Relaxed structures: Pm-3m ScAl3(110) on P61 In2Se3(10-10)

6 cells of ScAl3(110) on 1 of In2Se3(10-10), with [1-11] along [1-210]; the film is strained by +1.9% and −3.4% in the plane and +0.8% along its normal. The learned potential PET-MAD placed the film on the substrate, for up to three pairs of terminations. DFT then relaxed up to 6 Å on each side of the interface, with the rest of the substrate held and the rest of the film rigid, and the same atoms of each slab alone.

The interface (72 Al, 48 In, 24 Sc and 72 Se atoms), relaxed in r2SCAN+rVV10:
216
Lattice="7.2031 0 0 0 19.3163 0 0 0 50.4" pbc="T T F"
Se 5.067 2.857 7.344
Se 2.423 6.289 7.619
Se 4.628 10.372 7.605
Se 2.018 13.69 7.745
Se 2.478 18.684 7.752
Se 5.296 15.627 7.904
In 4.662 0.604 8.345
In 2.98 3.968 8.273
In 4.364 12.811 8.324
In 2.749 16.016 8.44
Se 5.8 6.843 9.519
Se 1.232 9.594 9.702
Se 1.254 2.766 9.756
In 1.194 6.951 9.781
In 5.759 9.678 9.783
In 6.253 16.294 10.16
In 1.425 19.25 10.153
Se 6.122 12.696 10.276
Se 5.993 19.046 10.31
Se 1.54 16.506 10.724
Se 5.126 3.634 11.713
In 4.76 6.54 11.886
Se 2.163 12.815 11.89
In 2.555 3.28 11.999
Se 2.17 6.09 12.042
In 2.267 10.158 12.004
Se 2.922 0.422 12.228
Se 4.711 9.368 12.206
In 4.662 13.394 12.21
Se 4.597 16.055 12.152
Se 6.079 18.993 13.978
In 6.081 3.753 14.122
Se 6.271 6.388 14.1
Se 0.728 10.049 14.088
Se 1.41 15.774 14.144
In 1.287 0.534 14.218
In 1.052 12.889 14.294
Se 1.401 3.168 14.371
In 6.03 16.108 14.364
Se 5.689 13.268 14.542
Se 2.241 6.829 15.802
Se 4.87 9.607 15.985
Se 4.669 2.896 16.091
In 4.794 6.973 16.16
In 2.225 9.669 16.186
In 4.978 0.011 16.326
Se 2.534 12.555 16.421
In 2.409 16.631 16.351
Se 2.333 19.265 16.526
Se 4.962 16.488 16.71
Se 1.514 3.61 17.97
In 1.173 6.45 18.148
Se 5.802 12.826 18.141
In 6.151 3.23 18.218
In 5.916 10.192 18.294
Se 6.476 0.391 18.424
Se 5.793 6.116 18.368
In 1.122 13.412 18.39
Se 0.932 16.046 18.411
Se 1.124 9.335 18.533
Se 2.478 18.993 20.216
Se 2.67 6.388 20.338
Se 4.329 10.049 20.326
In 2.48 3.753 20.36
Se 5.012 15.774 20.382
In 4.889 0.534 20.456
In 4.654 12.889 20.532
Se 5.002 3.168 20.609
In 2.428 16.108 20.602
Se 2.088 13.268 20.78
Se 5.843 6.829 22.04
Se 1.269 9.607 22.223
Se 1.067 2.896 22.329
In 1.193 6.973 22.398
In 5.827 9.669 22.424
In 1.377 0.011 22.564
In 6.01 16.631 22.589
Se 6.136 12.555 22.659
Se 5.934 19.265 22.765
Se 1.36 16.488 22.948
Se 5.115 3.61 24.208
In 4.775 6.45 24.386
Se 2.201 12.826 24.379
In 2.55 3.23 24.456
In 2.314 10.192 24.532
Se 2.191 6.116 24.606
In 4.723 13.412 24.628
Se 4.534 16.046 24.649
Se 2.874 0.391 24.662
Se 4.726 9.335 24.771
Se 6.091 18.929 26.385
Se 1.411 15.837 26.529
In 6.074 3.761 26.599
Se 6.288 6.393 26.581
Se 0.722 10.018 26.552
In 1.268 0.543 26.687
In 1.063 12.911 26.744
In 6.044 16.077 26.825
Se 1.379 3.169 26.854
Se 5.723 13.269 27.011
Se 4.568 2.72 28.383
Se 2.342 6.792 28.361
Se 4.875 9.805 28.357
In 4.894 7.186 28.625
In 2.257 9.639 28.595
Se 2.685 12.732 28.704
In 4.934 19.234 28.697
In 2.372 16.637 28.754
Se 2.282 19.258 29.018
Se 4.924 16.444 29.17
In 1.662 5.927 30.749
Se 1.2 3.243 30.83
Se 6.11 6.435 30.8
In 5.523 10.473 30.83
In 5.383 3.007 30.872
Se 1.011 9.857 30.884
Se 5.878 13.132 30.854
Se 1.009 16.076 30.935
Se 6.184 0.283 31.018
In 1.647 13.399 30.98
Sc 2.346 1.823 32.84
Sc 7.132 8.144 32.781
Sc 4.828 5.05 32.899
Sc 2.248 11.265 32.937
Sc 4.745 14.508 32.872
Sc 7.147 17.807 32.854
Al 4.634 0.093 32.951
Al 0.046 3.457 33.048
Al 2.461 16.23 32.963
Al 7.038 12.869 33.074
Al 2.454 6.642 33.179
Al 4.61 9.658 33.18
Al 7.182 0.923 34.334
Al 4.734 2.536 34.347
Al 7.118 15.386 34.339
Al 4.769 17.005 34.281
Al 2.324 18.636 34.271
Al 2.433 4.174 34.438
Al 7.195 5.799 34.411
Al 7.081 10.507 34.415
Al 4.652 12.136 34.448
Al 2.359 13.779 34.373
Al 4.794 7.348 34.469
Al 2.279 8.959 34.474
Sc 4.767 0.095 35.824
Al 2.379 1.706 35.814
Sc 7.173 3.321 35.848
Al 4.714 14.606 35.826
Sc 2.329 16.222 35.828
Al 7.148 17.816 35.809
Al 4.777 4.929 35.854
Al 7.14 8.151 35.873
Al 2.309 11.379 35.865
Sc 7.12 12.987 35.858
Sc 2.36 6.55 35.959
Sc 4.723 9.762 35.963
Al 7.167 0.894 37.261
Al 4.74 2.52 37.274
Al 2.375 4.101 37.29
Al 7.139 5.741 37.303
Al 4.773 7.33 37.319
Al 2.313 8.978 37.322
Al 7.148 10.566 37.306
Al 4.711 12.209 37.296
Al 2.347 13.795 37.283
Al 7.13 15.418 37.263
Al 4.751 17.001 37.276
Al 2.338 18.631 37.275
Al 4.745 0.106 38.766
Sc 2.343 1.717 38.772
Al 7.146 3.325 38.766
Sc 4.744 4.937 38.772
Al 2.344 6.545 38.766
Sc 7.145 8.156 38.772
Al 4.745 9.764 38.766
Sc 2.343 11.376 38.772
Al 7.146 12.983 38.766
Sc 4.744 14.595 38.772
Al 2.344 16.203 38.766
Sc 7.145 17.814 38.772
Al 7.158 0.896 40.242
Al 4.732 2.538 40.246
Al 2.356 4.116 40.242
Al 7.133 5.757 40.246
Al 4.757 7.335 40.242
Al 2.331 8.977 40.246
Al 7.158 10.555 40.242
Al 4.732 12.196 40.246
Al 2.356 13.774 40.242
Al 7.133 15.415 40.246
Al 4.757 16.993 40.242
Al 2.331 18.635 40.246
Sc 4.744 0.107 41.635
Sc 7.145 3.326 41.635
Sc 2.343 6.546 41.635
Sc 4.744 9.765 41.635
Sc 7.145 12.985 41.635
Sc 2.343 16.204 41.635
Al 2.343 1.715 41.838
Al 4.744 4.934 41.838
Al 7.144 8.154 41.838
Al 2.343 11.373 41.838
Al 4.744 14.593 41.838
Al 7.144 17.812 41.838
Al 0.003 0.874 43.077
Al 4.691 2.557 43.081
Al 2.404 4.093 43.077
Al 7.092 5.776 43.081
Al 4.805 7.312 43.077
Al 2.29 8.995 43.081
Al 0.003 10.532 43.077
Al 4.691 12.215 43.081
Al 2.404 13.751 43.077
Al 7.092 15.434 43.081
Al 4.805 16.971 43.077
Al 2.29 18.654 43.081

The strained slab of Pm-3m ScAl3(110) alone (72 Al and 24 Sc atoms), relaxed in r2SCAN+rVV10:
96
Lattice="7.2031 0 0 0 19.3163 0 0 0 24" pbc="T T F"
Sc 2.34 1.715 6.936
Sc 4.74 4.934 6.936
Sc 7.141 8.154 6.936
Sc 2.34 11.373 6.936
Sc 4.74 14.593 6.936
Sc 7.141 17.812 6.936
Al 4.74 0.105 6.969
Al 7.141 3.325 6.969
Al 2.339 6.544 6.969
Al 4.74 9.764 6.969
Al 7.141 12.983 6.969
Al 2.339 16.202 6.969
Al 7.142 0.917 8.358
Al 4.74 2.513 8.359
Al 2.34 4.136 8.358
Al 7.141 5.733 8.359
Al 4.741 7.356 8.358
Al 2.339 8.952 8.359
Al 7.142 10.575 8.358
Al 4.74 12.171 8.359
Al 2.34 13.794 8.358
Al 7.141 15.391 8.359
Al 4.741 17.014 8.358
Al 2.339 18.61 8.359
Al 2.341 1.714 9.836
Al 4.742 4.934 9.836
Al 7.143 8.153 9.836
Al 2.341 11.372 9.836
Al 4.742 14.592 9.836
Al 7.143 17.811 9.836
Sc 4.742 0.105 9.899
Sc 7.143 3.324 9.899
Sc 2.341 6.543 9.899
Sc 4.742 9.763 9.899
Sc 7.143 12.982 9.899
Sc 2.341 16.202 9.899
Al 7.162 0.895 11.281
Al 4.724 2.533 11.282
Al 2.36 4.114 11.281
Al 7.125 5.752 11.282
Al 4.761 7.333 11.281
Al 2.323 8.972 11.282
Al 7.162 10.553 11.281
Al 4.724 12.191 11.282
Al 2.36 13.772 11.281
Al 7.125 15.411 11.282
Al 4.761 16.992 11.281
Al 2.323 18.63 11.282
Al 4.743 0.103 12.764
Sc 2.341 1.714 12.769
Al 7.144 3.322 12.764
Sc 4.742 4.934 12.769
Al 2.342 6.542 12.764
Sc 7.143 8.153 12.769
Al 4.743 9.761 12.764
Sc 2.341 11.372 12.769
Al 7.144 12.98 12.764
Sc 4.742 14.592 12.769
Al 2.342 16.2 12.764
Sc 7.143 17.811 12.769
Al 7.156 0.893 14.24
Al 4.73 2.535 14.243
Al 2.354 4.113 14.24
Al 7.131 5.754 14.243
Al 4.755 7.332 14.24
Al 2.329 8.973 14.243
Al 7.156 10.551 14.24
Al 4.73 12.193 14.243
Al 2.354 13.771 14.24
Al 7.131 15.412 14.243
Al 4.755 16.99 14.24
Al 2.329 18.632 14.243
Sc 4.742 0.104 15.633
Sc 7.143 3.323 15.633
Sc 2.341 6.543 15.633
Sc 4.742 9.762 15.633
Sc 7.143 12.981 15.633
Sc 2.341 16.201 15.633
Al 2.341 1.712 15.836
Al 4.742 4.931 15.836
Al 7.143 8.151 15.836
Al 2.341 11.37 15.836
Al 4.742 14.589 15.836
Al 7.143 17.809 15.836
Al 0.001 0.871 17.074
Al 4.689 2.554 17.078
Al 2.402 4.09 17.074
Al 7.09 5.773 17.078
Al 4.803 7.309 17.074
Al 2.288 8.992 17.078
Al 0.001 10.529 17.074
Al 4.689 12.212 17.078
Al 2.402 13.748 17.074
Al 7.09 15.431 17.078
Al 4.803 16.968 17.074
Al 2.288 18.651 17.078

The interface (72 Al, 48 In, 24 Sc and 72 Se atoms), relaxed in r2SCAN+rVV10:
216
Lattice="7.2031 0 0 0 19.3163 0 0 0 50.4" pbc="T T F"
Se 1.992 7.139 6.874
Se 1.872 12.246 7.026
Se 4.863 9.611 7.197
In 4.394 7.189 7.748
In 2.194 9.88 7.746
Se 1.607 3.582 8.973
Se 5.685 5.518 9.033
Se 6.052 0.214 9.133
Se 1.3 16.096 9.129
In 0.967 6.34 9.208
Se 5.806 12.927 9.197
In 1.224 13.556 9.19
In 6.468 2.644 9.53
In 5.927 10.398 9.493
Se 0.909 9.1 9.856
Se 2.375 19.102 11.165
Se 2.63 6.308 11.281
In 4.848 0.385 11.41
In 2.626 3.654 11.389
Se 4.257 10.029 11.37
Se 4.916 15.878 11.373
In 2.253 16.042 11.49
In 4.637 13.115 11.553
Se 5.124 3.087 11.739
Se 2.059 13.185 11.661
Se 5.843 6.829 13.008
Se 1.269 9.607 13.191
Se 1.067 2.896 13.297
In 1.193 6.973 13.366
In 5.827 9.669 13.392
In 1.377 0.011 13.532
Se 6.136 12.555 13.627
In 6.01 16.631 13.557
Se 5.934 19.265 13.733
Se 1.36 16.488 13.916
Se 5.115 3.61 15.176
Se 2.201 12.826 15.347
In 2.55 3.23 15.424
In 4.775 6.45 15.354
In 2.314 10.192 15.5
Se 2.874 0.391 15.63
Se 2.191 6.116 15.574
In 4.723 13.412 15.596
Se 4.534 16.046 15.617
Se 4.726 9.335 15.739
Se 6.079 18.993 17.422
Se 6.271 6.388 17.545
Se 0.728 10.049 17.532
In 6.081 3.753 17.566
Se 1.41 15.774 17.588
In 1.287 0.534 17.662
In 1.052 12.889 17.738
Se 1.401 3.168 17.815
In 6.03 16.108 17.808
Se 5.689 13.268 17.986
Se 2.241 6.829 19.246
Se 4.87 9.607 19.429
Se 4.669 2.896 19.535
In 4.794 6.973 19.605
In 2.225 9.669 19.63
In 4.978 0.011 19.77
In 2.409 16.631 19.795
Se 2.534 12.555 19.865
Se 2.333 19.265 19.971
Se 4.962 16.488 20.154
Se 1.514 3.61 21.414
In 1.173 6.45 21.592
Se 5.802 12.826 21.585
In 6.151 3.23 21.662
In 5.916 10.192 21.738
Se 5.793 6.116 21.812
In 1.122 13.412 21.834
Se 6.476 0.391 21.868
Se 0.932 16.046 21.855
Se 1.124 9.335 21.977
Se 2.478 18.993 23.661
In 2.48 3.753 23.804
Se 2.67 6.388 23.783
Se 4.329 10.049 23.77
Se 5.012 15.774 23.826
In 4.889 0.534 23.9
In 4.654 12.889 23.976
In 2.428 16.108 24.046
Se 5.002 3.168 24.053
Se 2.088 13.268 24.224
Se 5.843 6.829 25.484
Se 1.269 9.607 25.668
Se 1.067 2.896 25.773
In 1.193 6.973 25.843
In 5.827 9.669 25.868
In 1.377 0.011 26.008
In 6.01 16.631 26.033
Se 6.136 12.555 26.103
Se 5.934 19.265 26.209
Se 1.36 16.488 26.392
Se 5.204 3.97 27.57
Se 3.175 0.501 27.792
In 2.682 3.269 27.776
In 4.684 6.601 27.767
Se 2.107 6.28 28.136
Se 4.486 15.822 28.093
In 2.309 9.589 28.311
Se 2.182 12.219 28.308
Se 4.973 9.168 28.35
In 4.742 13.083 28.372
Se 0.825 14.882 29.419
Se 6.278 19.311 29.512
In 6.346 16.74 29.718
In 1.58 0.499 29.784
In 6.245 3.974 29.938
Se 1.507 3.14 30.112
In 0.961 12.122 30.811
Se 1.684 9.318 30.929
Se 5.369 12.226 30.858
In 2.958 15.401 30.864
Se 4.391 2.671 31.326
Se 6.07 6.145 31.339
Se 2.645 18.256 31.496
In 6.437 1.106 32.116
Se 5.87 16.335 32.293
Sc 0.888 7.354 32.885
Sc 3.381 10.541 32.927
Sc 5.702 4.155 33.246
Sc 5.781 13.769 33.228
Sc 3.404 0.856 33.32
Al 3.233 5.723 33.442
Al 5.75 8.938 33.44
Sc 1.037 17.074 33.408
Al 1.052 2.597 33.516
Al 1.055 12.227 33.527
Al 3.268 15.306 33.599
Al 5.654 18.463 33.695
Al 3.37 8.16 34.7
Al 0.987 9.722 34.706
Al 5.771 11.319 34.748
Al 0.949 4.984 34.794
Al 5.791 6.565 34.848
Al 3.435 12.89 34.793
Al 0.982 0.126 34.928
Al 3.377 3.336 34.857
Al 0.963 14.574 34.894
Al 5.747 1.74 34.981
Al 3.359 17.797 34.961
Al 5.855 16.113 35.094
Al 0.996 7.358 36.234
Al 3.382 10.519 36.236
Al 3.385 0.91 36.341
Al 5.778 4.141 36.306
Al 5.783 13.701 36.301
Sc 0.977 2.529 36.4
Sc 3.381 5.741 36.373
Sc 5.796 8.953 36.383
Sc 0.989 12.135 36.362
Sc 3.411 15.348 36.399
Al 1.018 16.988 36.362
Sc 5.802 18.577 36.436
Al 3.36 8.164 37.738
Al 1.014 9.73 37.749
Al 1.021 0.085 37.788
Al 5.764 1.729 37.795
Al 3.408 3.306 37.768
Al 0.961 4.957 37.754
Al 5.807 6.525 37.757
Al 5.773 11.356 37.768
Al 3.404 12.921 37.765
Al 0.97 14.567 37.774
Al 5.807 16.158 37.835
Al 3.372 17.808 37.796
Sc 3.391 0.894 39.262
Al 0.99 2.502 39.257
Sc 5.792 4.113 39.262
Al 3.391 5.721 39.257
Sc 0.99 7.333 39.262
Al 5.792 8.941 39.257
Sc 3.391 10.552 39.262
Al 0.99 12.16 39.257
Sc 5.792 13.771 39.262
Al 3.391 15.379 39.257
Sc 0.99 16.991 39.262
Al 5.792 18.599 39.257
Al 1.002 0.073 40.733
Al 5.779 1.714 40.736
Al 3.403 3.292 40.733
Al 0.978 4.934 40.736
Al 5.804 6.512 40.733
Al 3.378 8.153 40.736
Al 1.002 9.731 40.733
Al 5.779 11.373 40.736
Al 3.403 12.951 40.733
Al 0.978 14.592 40.736
Al 5.804 16.17 40.733
Al 3.378 17.811 40.736
Sc 0.99 2.503 42.125
Sc 3.391 5.722 42.125
Sc 5.792 8.942 42.125
Sc 0.99 12.161 42.125
Sc 3.391 15.38 42.125
Sc 5.792 18.6 42.125
Al 3.39 0.892 42.329
Al 5.791 4.111 42.329
Al 0.989 7.33 42.329
Al 3.39 10.55 42.329
Al 5.791 13.769 42.329
Al 0.989 16.989 42.329
Al 1.05 0.05 43.567
Al 5.739 1.733 43.571
Al 3.451 3.27 43.567
Al 0.937 4.953 43.571
Al 5.853 6.489 43.567
Al 3.338 8.172 43.571
Al 1.05 9.709 43.567
Al 5.739 11.392 43.571
Al 3.451 12.928 43.567
Al 0.937 14.611 43.571
Al 5.853 16.147 43.567
Al 3.338 17.83 43.571

The interface (72 Al, 48 In, 24 Sc and 72 Se atoms), relaxed in r2SCAN+rVV10:
216
Lattice="7.2031 0 0 0 19.3163 0 0 0 50.4" pbc="T T F"
Se 5.067 2.857 7.304
Se 2.423 6.289 7.58
Se 4.628 10.372 7.566
Se 2.018 13.69 7.706
Se 2.478 18.684 7.712
Se 5.296 15.627 7.864
In 2.98 3.968 8.233
In 4.662 0.604 8.306
In 4.364 12.811 8.285
In 2.749 16.016 8.401
Se 5.8 6.843 9.479
Se 1.254 2.766 9.716
In 1.194 6.951 9.741
Se 1.232 9.594 9.663
In 5.759 9.678 9.743
In 6.253 16.294 10.12
In 1.425 19.25 10.114
Se 6.122 12.696 10.237
Se 5.993 19.046 10.271
Se 1.54 16.506 10.684
Se 5.126 3.634 11.674
In 4.76 6.54 11.847
Se 2.163 12.815 11.851
In 2.555 3.28 11.959
Se 2.17 6.09 12.003
In 2.267 10.158 11.965
Se 4.597 16.055 12.113
Se 2.922 0.422 12.189
Se 4.711 9.368 12.167
In 4.662 13.394 12.17
Se 6.079 18.993 13.939
Se 0.728 10.049 14.049
In 6.081 3.753 14.083
Se 6.271 6.388 14.061
Se 1.41 15.774 14.104
In 1.287 0.534 14.178
Se 1.401 3.168 14.331
In 1.052 12.889 14.254
In 6.03 16.108 14.324
Se 5.689 13.268 14.502
Se 2.241 6.829 15.762
Se 4.87 9.607 15.946
Se 4.669 2.896 16.051
In 4.794 6.973 16.121
In 2.225 9.669 16.146
In 4.978 0.011 16.286
In 2.409 16.631 16.312
Se 2.534 12.555 16.382
Se 2.333 19.265 16.487
Se 4.962 16.488 16.67
Se 1.514 3.61 17.93
In 1.173 6.45 18.108
Se 5.802 12.826 18.101
In 6.151 3.23 18.178
Se 5.793 6.116 18.329
In 5.916 10.192 18.255
Se 6.476 0.391 18.384
In 1.122 13.412 18.35
Se 0.932 16.046 18.372
Se 1.124 9.335 18.494
Se 2.478 18.993 20.177
In 2.48 3.753 20.321
Se 2.67 6.388 20.299
Se 4.329 10.049 20.287
Se 5.012 15.774 20.342
In 4.889 0.534 20.416
In 4.654 12.889 20.492
Se 5.002 3.168 20.57
In 2.428 16.108 20.562
Se 2.088 13.268 20.74
Se 5.843 6.829 22
Se 1.269 9.607 22.184
Se 1.067 2.896 22.289
In 1.193 6.973 22.359
In 5.827 9.669 22.384
In 1.377 0.011 22.524
In 6.01 16.631 22.55
Se 6.136 12.555 22.62
Se 5.934 19.265 22.725
Se 1.36 16.488 22.908
Se 5.115 3.61 24.168
In 4.775 6.45 24.346
Se 2.201 12.826 24.339
In 2.55 3.23 24.416
In 2.314 10.192 24.493
Se 2.874 0.391 24.622
Se 2.191 6.116 24.567
In 4.723 13.412 24.588
Se 4.534 16.046 24.61
Se 4.726 9.335 24.732
Se 6.455 6.402 26.389
In 6.125 3.78 26.529
Se 6.092 18.911 26.471
Se 0.815 10.059 26.559
Se 1.39 15.777 26.596
In 1.294 0.506 26.675
In 1.039 12.914 26.741
Se 1.408 3.139 26.834
In 6.001 16.086 26.834
Se 5.673 13.272 26.995
Se 2.594 6.904 27.973
Se 4.654 2.643 28.287
In 5.095 7.271 28.398
Se 5.185 9.846 28.546
In 2.565 9.936 28.482
In 4.977 19.254 28.844
Se 2.549 12.684 28.874
In 2.306 16.606 28.854
Se 2.26 19.219 29.031
Se 4.884 16.454 29.211
In 4.236 4.123 30.413
Se 6.359 6.054 30.359
In 1.938 6.42 30.433
Se 1.223 9.259 30.622
Se 0.798 15.666 30.831
Se 5.625 12.661 30.883
In 5.679 9.864 31.216
In 1.485 12.845 31.284
Se 5.909 0.196 31.398
Se 1.407 2.489 31.674
Al 6.408 2.252 32.777
Al 6.357 6.845 32.806
Al 4.245 18.299 32.843
Al 2.095 0.507 32.926
Al 1.867 10.164 32.851
Al 4.393 13.563 32.865
Al 2.125 15.23 32.885
Al 6.694 16.576 32.889
Al 1.848 5.503 32.988
Al 4.081 8.512 33.006
Al 4.351 3.878 33.082
Al 6.625 11.886 33.066
Al 4.225 11.073 34.244
Al 6.632 4.668 34.319
Al 1.758 7.822 34.285
Sc 1.893 12.679 34.293
Al 6.732 14.302 34.322
Al 1.857 17.478 34.252
Al 4.256 1.395 34.363
Sc 1.845 3.042 34.356
Sc 6.597 9.421 34.365
Sc 4.367 15.931 34.434
Sc 6.689 19.05 34.356
Sc 4.177 6.221 34.548
Al 1.889 0.605 35.766
Al 6.639 2.205 35.75
Al 4.22 8.676 35.822
Al 1.834 10.267 35.792
Al 6.678 11.867 35.848
Al 4.291 13.464 35.801
Al 1.906 15.082 35.809
Al 4.312 18.338 35.813
Al 4.251 3.781 35.885
Al 1.815 5.43 35.88
Al 6.631 7.016 35.853
Al 6.719 16.688 35.859
Sc 4.268 1.396 37.318
Al 1.852 2.998 37.277
Sc 6.659 4.611 37.302
Al 4.245 6.236 37.337
Sc 1.845 7.853 37.283
Al 6.652 9.453 37.285
Sc 4.258 11.07 37.271
Al 1.87 12.68 37.277
Sc 6.681 14.281 37.29
Al 4.281 15.89 37.292
Sc 1.893 17.502 37.252
Al 6.687 19.117 37.272
Al 1.873 0.591 38.765
Al 6.661 2.214 38.769
Al 4.274 3.811 38.765
Al 1.859 5.433 38.769
Al 6.675 7.03 38.765
Al 4.26 8.652 38.769
Al 1.873 10.249 38.765
Al 6.661 11.872 38.769
Al 4.274 13.469 38.765
Al 1.859 15.091 38.769
Al 6.675 16.688 38.765
Al 4.26 18.311 38.769
Al 4.266 1.403 40.234
Sc 1.865 3.014 40.154
Al 6.668 4.622 40.234
Sc 4.266 6.233 40.154
Al 1.865 7.841 40.234
Sc 6.667 9.453 40.154
Al 4.266 11.061 40.234
Sc 1.865 12.672 40.154
Al 6.668 14.28 40.234
Sc 4.266 15.891 40.154
Al 1.865 17.5 40.234
Sc 6.667 19.111 40.154
Al 1.861 0.61 41.709
Al 6.673 2.199 41.708
Al 4.262 3.829 41.709
Al 1.871 5.418 41.708
Al 6.663 7.049 41.709
Al 4.272 8.637 41.708
Al 1.861 10.268 41.709
Al 6.673 11.857 41.708
Al 4.262 13.487 41.709
Al 1.871 15.076 41.708
Al 6.663 16.707 41.709
Al 4.272 18.296 41.708
Sc 4.264 1.405 43.15
Al 1.864 3.013 43.11
Sc 6.665 4.624 43.15
Al 4.265 6.233 43.11
Sc 1.863 7.843 43.15
Al 6.666 9.452 43.11
Sc 4.264 11.063 43.15
Al 1.864 12.671 43.11
Sc 6.665 14.282 43.15
Al 4.265 15.891 43.11
Sc 1.863 17.502 43.15
Al 6.666 19.11 43.11

The strained slab of Pm-3m ScAl3(110) alone (72 Al and 24 Sc atoms), relaxed in r2SCAN+rVV10:
96
Lattice="7.2031 0 0 0 19.3163 0 0 0 24" pbc="T T F"
Al 1.935 0.584 6.91
Al 6.637 2.248 6.909
Al 4.336 3.803 6.909
Al 1.835 5.467 6.91
Al 6.736 7.022 6.91
Al 4.236 8.686 6.91
Al 1.934 10.242 6.91
Al 6.637 11.906 6.91
Al 4.336 13.461 6.91
Al 1.835 15.125 6.91
Al 6.736 16.681 6.909
Al 4.236 18.345 6.91
Al 4.286 1.415 8.157
Al 6.687 4.635 8.157
Al 1.885 7.854 8.156
Al 4.286 11.073 8.156
Al 6.687 14.293 8.157
Al 1.885 17.512 8.156
Sc 1.885 3.025 8.354
Sc 4.286 6.244 8.354
Sc 6.687 9.464 8.354
Sc 1.885 12.684 8.354
Sc 4.286 15.903 8.354
Sc 6.687 19.122 8.354
Al 1.91 0.593 9.746
Al 6.663 2.238 9.746
Al 4.311 3.813 9.746
Al 1.86 5.457 9.746
Al 6.712 7.032 9.746
Al 4.261 8.676 9.746
Al 1.91 10.251 9.746
Al 6.663 11.896 9.746
Al 4.311 13.471 9.746
Al 1.86 15.115 9.746
Al 6.712 16.69 9.746
Al 4.262 18.334 9.746
Sc 4.286 1.415 11.227
Al 1.885 3.025 11.209
Sc 6.687 4.635 11.227
Al 4.286 6.245 11.209
Sc 1.885 7.854 11.226
Al 6.687 9.464 11.209
Sc 4.286 11.073 11.226
Al 1.885 12.684 11.209
Sc 6.687 14.293 11.227
Al 4.286 15.903 11.209
Sc 1.885 17.512 11.226
Al 6.687 19.122 11.209
Al 1.892 0.604 12.695
Al 6.68 2.227 12.699
Al 4.293 3.824 12.695
Al 1.878 5.446 12.699
Al 6.694 7.043 12.695
Al 4.279 8.665 12.699
Al 1.892 10.262 12.695
Al 6.68 11.885 12.699
Al 4.293 13.482 12.695
Al 1.878 15.104 12.699
Al 6.694 16.701 12.695
Al 4.279 18.324 12.699
Sc 1.884 3.027 14.084
Sc 4.285 6.246 14.084
Sc 6.686 9.466 14.084
Sc 1.884 12.685 14.084
Sc 4.285 15.904 14.084
Sc 6.686 19.124 14.084
Al 4.286 1.415 14.165
Al 6.687 4.635 14.165
Al 1.885 7.854 14.165
Al 4.286 11.074 14.165
Al 6.687 14.293 14.165
Al 1.885 17.512 14.165
Al 1.88 0.623 15.639
Al 6.692 2.212 15.638
Al 4.281 3.842 15.639
Al 1.89 5.431 15.638
Al 6.683 7.062 15.639
Al 4.291 8.65 15.638
Al 1.88 10.281 15.639
Al 6.692 11.87 15.638
Al 4.281 13.5 15.639
Al 1.89 15.089 15.638
Al 6.683 16.72 15.639
Al 4.291 18.308 15.638
Al 1.884 3.026 17.04
Al 4.285 6.246 17.04
Al 6.686 9.465 17.04
Al 1.884 12.684 17.04
Al 4.285 15.904 17.04
Al 6.686 19.123 17.04
Sc 4.283 1.418 17.08
Sc 6.684 4.637 17.08
Sc 1.882 7.856 17.08
Sc 4.283 11.076 17.08
Sc 6.684 14.295 17.08
Sc 1.882 17.515 17.08
